Relaxed structures: P63/mmc WSe2(0001) on P-3m1 Tm2O2S(0001)

4 cells of WSe2(0001) on 3 of Tm2O2S(0001), with [2-1-10] along [1-100]; the film is strained by −2.7% and −2.7% in the plane and +1.8% along its normal. The learned potential PET-MAD placed the film on the substrate, for up to three pairs of terminations. DFT then relaxed up to 6 Å on each side of the interface, with the rest of the substrate held and the rest of the film rigid, and the same atoms of each slab alone.

The interface (18 O, 9 S, 32 Se, 18 Tm and 16 W atoms), relaxed in r2SCAN+rVV10:
93
Lattice="0 6.418 0 -5.5582 -3.209 0 0 0 60.48" pbc="T T F"
O -1.853 -1.069 7.881
O -3.706 2.14 7.881
O -0.001 2.14 7.881
Tm -3.707 -2.139 8.502
Tm -1.854 1.07 8.502
Tm -0.002 4.279 8.502
S -3.707 0.001 10.402
S -0.001 0.001 10.402
S -1.854 3.21 10.402
Tm -1.855 -1.07 12.291
Tm -3.708 2.139 12.291
Tm -0.002 2.139 12.291
O -3.705 -2.139 12.911
O -1.853 1.07 12.911
O 0 4.279 12.911
O -1.853 -1.07 14.584
O -3.705 2.139 14.584
O 0 2.139 14.584
Tm -3.705 -2.139 15.149
Tm -1.853 1.07 15.149
Tm 0 4.279 15.149
S -3.705 0 16.984
S 0 0 16.984
S -1.853 3.209 16.984
Tm -1.853 -1.07 18.82
Tm -3.705 2.139 18.82
Tm 0 2.139 18.82
O -3.705 -2.139 19.385
O -1.853 1.07 19.385
O 0 4.279 19.385
O -3.705 2.139 21.057
O 0 2.139 21.057
O -1.852 5.348 21.057
Tm -3.705 -2.139 21.625
Tm -5.558 1.069 21.625
Tm -1.852 1.069 21.625
S -5.557 -3.207 23.467
S -3.705 -0.001 23.466
S -1.851 3.207 23.468
Tm -1.853 -1.068 25.302
Tm -3.702 2.138 25.306
Tm 0 2.138 25.324
O -3.704 -2.134 25.886
O -5.553 1.066 25.882
O -1.856 1.067 25.891
Se -3.189 0.198 29.038
Se -0.4 1.809 29.035
Se -3.181 3.4 29.043
Se -0.41 5.021 29.046
W -5.039 0.203 30.74
W -2.254 1.8 30.739
W -5.036 3.412 30.741
W -2.261 5.013 30.742
Se -3.186 0.2 32.441
Se -0.403 1.806 32.441
Se -3.183 3.405 32.441
Se -0.407 5.017 32.442
Se -5.038 0.202 35.743
Se -2.259 1.806 35.743
Se -5.038 3.411 35.743
Se -2.259 5.015 35.743
W -3.184 0.201 37.441
W -0.405 1.806 37.441
W -3.184 3.41 37.441
W -0.405 5.015 37.441
Se -5.037 0.202 39.14
Se -2.258 1.807 39.14
Se -5.037 3.411 39.14
Se -2.258 5.016 39.14
Se -3.183 0.201 42.398
Se -0.404 1.806 42.398
Se -3.183 3.41 42.398
Se -0.404 5.015 42.398
W -5.037 0.202 44.096
W -2.258 1.806 44.096
W -5.037 3.411 44.096
W -2.258 5.015 44.096
Se -3.183 0.201 45.794
Se -0.404 1.806 45.794
Se -3.183 3.41 45.794
Se -0.404 5.015 45.794
Se -5.033 0.198 49.122
Se -2.254 1.803 49.122
Se -5.033 3.407 49.122
Se -2.254 5.012 49.122
W -3.179 0.199 50.818
W -0.4 1.803 50.818
W -3.179 3.408 50.818
W -0.4 5.012 50.818
Se -5.029 0.199 52.519
Se -2.251 1.803 52.519
Se -5.029 3.407 52.519
Se -2.251 5.012 52.519

The strained slab of P63/mmc WSe2(0001) alone (32 Se and 16 W atoms), relaxed in r2SCAN+rVV10:
48
Lattice="0 6.418 0 -5.5582 -3.209 0 0 0 38.4" pbc="T T F"
Se -3.171 0.203 7.466
Se -0.392 1.807 7.466
Se -3.171 3.412 7.467
Se -0.392 5.017 7.466
W -5.023 0.203 9.164
W -2.244 1.807 9.164
W -5.023 3.412 9.164
W -2.244 5.017 9.164
Se -3.171 0.203 10.864
Se -0.392 1.808 10.864
Se -3.17 3.412 10.864
Se -0.391 5.016 10.864
Se -5.028 0.205 14.172
Se -2.249 1.81 14.172
Se -5.028 3.415 14.172
Se -2.249 5.019 14.172
W -3.174 0.205 15.871
W -0.395 1.81 15.871
W -3.174 3.414 15.871
W -0.395 5.019 15.871
Se -5.027 0.206 17.57
Se -2.248 1.811 17.57
Se -5.027 3.415 17.57
Se -2.248 5.02 17.57
Se -3.173 0.205 20.828
Se -0.394 1.809 20.828
Se -3.173 3.414 20.828
Se -0.394 5.019 20.828
W -5.027 0.206 22.526
W -2.248 1.81 22.526
W -5.027 3.415 22.526
W -2.248 5.019 22.526
Se -3.173 0.205 24.224
Se -0.394 1.81 24.224
Se -3.173 3.414 24.224
Se -0.394 5.019 24.224
Se -5.023 0.202 27.552
Se -2.244 1.806 27.552
Se -5.023 3.411 27.552
Se -2.244 5.016 27.552
W -3.169 0.203 29.248
W -0.39 1.807 29.248
W -3.169 3.411 29.248
W -0.39 5.016 29.248
Se -5.019 0.202 30.949
Se -2.24 1.807 30.949
Se -5.019 3.411 30.949
Se -2.24 5.016 30.949
